Relaxed surfaces of Hf5Al3Ni (P63/mcm)

Miller indices refer to the conventional cell with roughly a = 8.3 Å, c = 5.7 Å. A slab's termination, or an adsorbate's site, needn't be the most stable one. Unless it was free, the lattice is the bulk crystal's, which may come from another functional.

A (30-31) slab (30 Al, 50 Hf and 10 Ni atoms, net moment 8 μB), relaxed in r2SCAN with the first 31 atoms held:
90
Lattice="8.2907 0 0 4.1453 18.5379 0 0 0 25.9338" pbc="T T F"
Hf 5.235 16.493 10.982
Al 6.679 10.273 11.08
Al 3.223 3.939 11.447
Hf 6.11 3.939 11.447
Al 10.824 16.144 11.814
Hf 9.381 9.923 11.913
Ni 8.291 5.252 11.999
Hf 4.145 11.432 11.999
Hf 8.291 17.611 11.999
Hf 7.201 0.582 12.085
Al 9.902 12.899 12.183
Hf 2.18 6.565 12.551
Al 5.067 6.565 12.551
Al 1.612 0.232 12.918
Hf 7.201 12.549 13.016
Hf 4.145 1.699 13.102
Ni 8.291 7.878 13.102
Hf 4.145 14.058 13.102
Hf 1.09 3.208 13.188
Al 6.679 15.525 13.287
Al 3.223 9.192 13.654
Hf 6.11 9.192 13.654
Al 6.679 2.858 14.021
Hf 9.381 15.175 14.12
Hf 4.145 4.325 14.205
Ni 8.291 10.505 14.205
Hf 4.145 16.684 14.205
Hf 7.201 5.834 14.291
Al 9.902 18.151 14.39
Al 5.067 11.818 14.757
Hf 10.471 11.818 14.757
Hf 8.362 7.055 7.846
Ni 3.668 13.136 7.76
Hf 3.926 0.711 7.868
Al 1.416 2.25 7.947
Hf 2.965 8.778 8.027
Hf 5.09 17.783 8.05
Ni 3.571 15.618 8.089
Hf 5.935 14.581 8.343
Al 9.264 14.86 8.303
Hf 6.856 2.352 8.416
Al 5.784 8.333 8.457
Hf 4.048 3.428 8.778
Hf 8.337 9.695 8.767
Al 6.572 5.109 8.856
Hf 5.207 11.383 8.887
Al 7.482 16.932 9.26
Hf 10.442 17.355 9.361
Al 2.492 11.134 9.533
Hf 1.127 4.804 9.595
Ni 8.075 0.654 9.657
Hf 8.156 12.439 9.713
Hf 4.07 6.204 9.797
Hf 3.188 14.004 9.978
Al 9.871 7.646 10.089
Hf 2.21 1.193 10.427
Al 5.109 1.34 10.387
Ni 8.322 2.895 10.651
Hf 7.194 7.294 10.753
Hf 4.104 8.837 10.842
Al 5.785 13.531 10.845
Hf 8.318 14.892 11.045
Hf 8.335 0.792 15.233
Al 1.64 5.486 15.173
Hf 4.202 6.933 15.219
Al 2.545 2.147 15.36
Hf 7.281 17.714 15.374
Hf 9.322 8.467 15.497
Ni 7.947 12.522 15.529
Hf 6.28 14.485 15.78
Al 3.353 14.589 15.879
Al 6.577 7.981 16.23
Hf 3.987 9.622 16.311
Hf 5.129 1.704 16.379
Hf 8.392 3.246 16.533
Al 5.797 4.644 16.51
Hf 6.818 10.705 16.761
Hf 10.137 16.899 16.773
Al 4.956 16.962 16.975
Hf 9.217 13.863 17.095
Hf 2.988 4.149 17.297
Hf 8.291 6.023 17.329
Al 9.654 10.932 17.283
Ni 7.619 16.061 17.288
Hf 4.004 12.314 17.357
Al 2.606 7.006 17.484
Hf 2.142 0.944 17.745
Al 7.382 0.587 17.922
Ni 8.728 18.516 18.036
Al 6.696 13.177 18.163

A (10-12) slab (24 Al, 40 Hf and 8 Ni atoms, net moment 7.4 μB), relaxed in r2SCAN with the first 28 atoms held:
72
Lattice="8.2907 0 0 0 15.4487 0 0 0 25.2965" pbc="T T F"
Hf 7.201 2.28 10.775
Hf 5.235 10.005 10.775
Hf 0 5.5 11.03
Hf 4.145 13.224 11.03
Hf 2.18 0.525 11.472
Al 5.067 0.525 11.472
Hf 1.965 8.25 11.472
Al 7.369 8.25 11.472
Hf 4.145 3.275 11.913
Hf 0 10.999 11.913
Hf 5.235 6.494 12.168
Hf 7.201 14.219 12.168
Al 2.534 5.655 12.501
Al 1.612 13.379 12.501
Ni 0 1.05 12.795
Ni 4.145 8.775 12.795
Al 6.679 4.17 13.09
Al 5.757 11.895 13.09
Hf 1.09 3.331 13.423
Hf 3.055 11.055 13.423
Hf 0 6.55 13.678
Hf 4.145 14.274 13.678
Al 3.223 1.576 14.119
Hf 6.11 1.576 14.119
Al 0.922 9.3 14.119
Hf 6.326 9.3 14.119
Hf 4.145 4.326 14.561
Hf 0 12.05 14.561
Ni 4.166 6.527 7.553
Ni 8.27 14.251 7.553
Al 6.636 2.164 7.9
Al 5.8 9.888 7.9
Hf 0.933 1.021 8.428
Hf 0.105 4.273 8.426
Hf 3.212 8.746 8.428
Hf 4.041 11.997 8.426
Al 0.824 7.118 8.716
Al 3.321 14.843 8.716
Hf 6.148 7.216 8.971
Hf 6.288 14.94 8.971
Hf 4.073 2.073 9.212
Hf 0.073 9.798 9.212
Hf 3.113 5.587 9.603
Hf 1.032 13.311 9.603
Al 5.766 4.458 9.657
Al 6.67 12.183 9.657
Al 1.665 3.152 10.437
Al 2.481 10.876 10.437
Ni 8.265 0.112 10.495
Ni 4.171 7.837 10.495
Hf 3.154 7.391 14.681
Hf 0.991 15.116 14.681
Al 5.855 6.614 15.095
Al 6.581 14.339 15.095
Ni 0.513 2.011 15.434
Ni 3.633 9.736 15.434
Hf 7.352 4.206 15.861
Hf 5.084 11.931 15.861
Al 1.635 5.416 16
Al 2.511 13.141 16
Hf 4.324 0.045 16.379
Hf 8.113 7.77 16.379
Hf 2.397 2.756 16.775
Al 5.171 2.762 16.849
Hf 1.749 10.481 16.775
Al 7.265 10.486 16.849
Hf 7.295 0.937 17.007
Hf 5.141 8.661 17.007
Hf 4.28 5.61 17.141
Hf 8.156 13.334 17.141
Al 1.639 0.111 17.454
Al 2.507 7.835 17.454
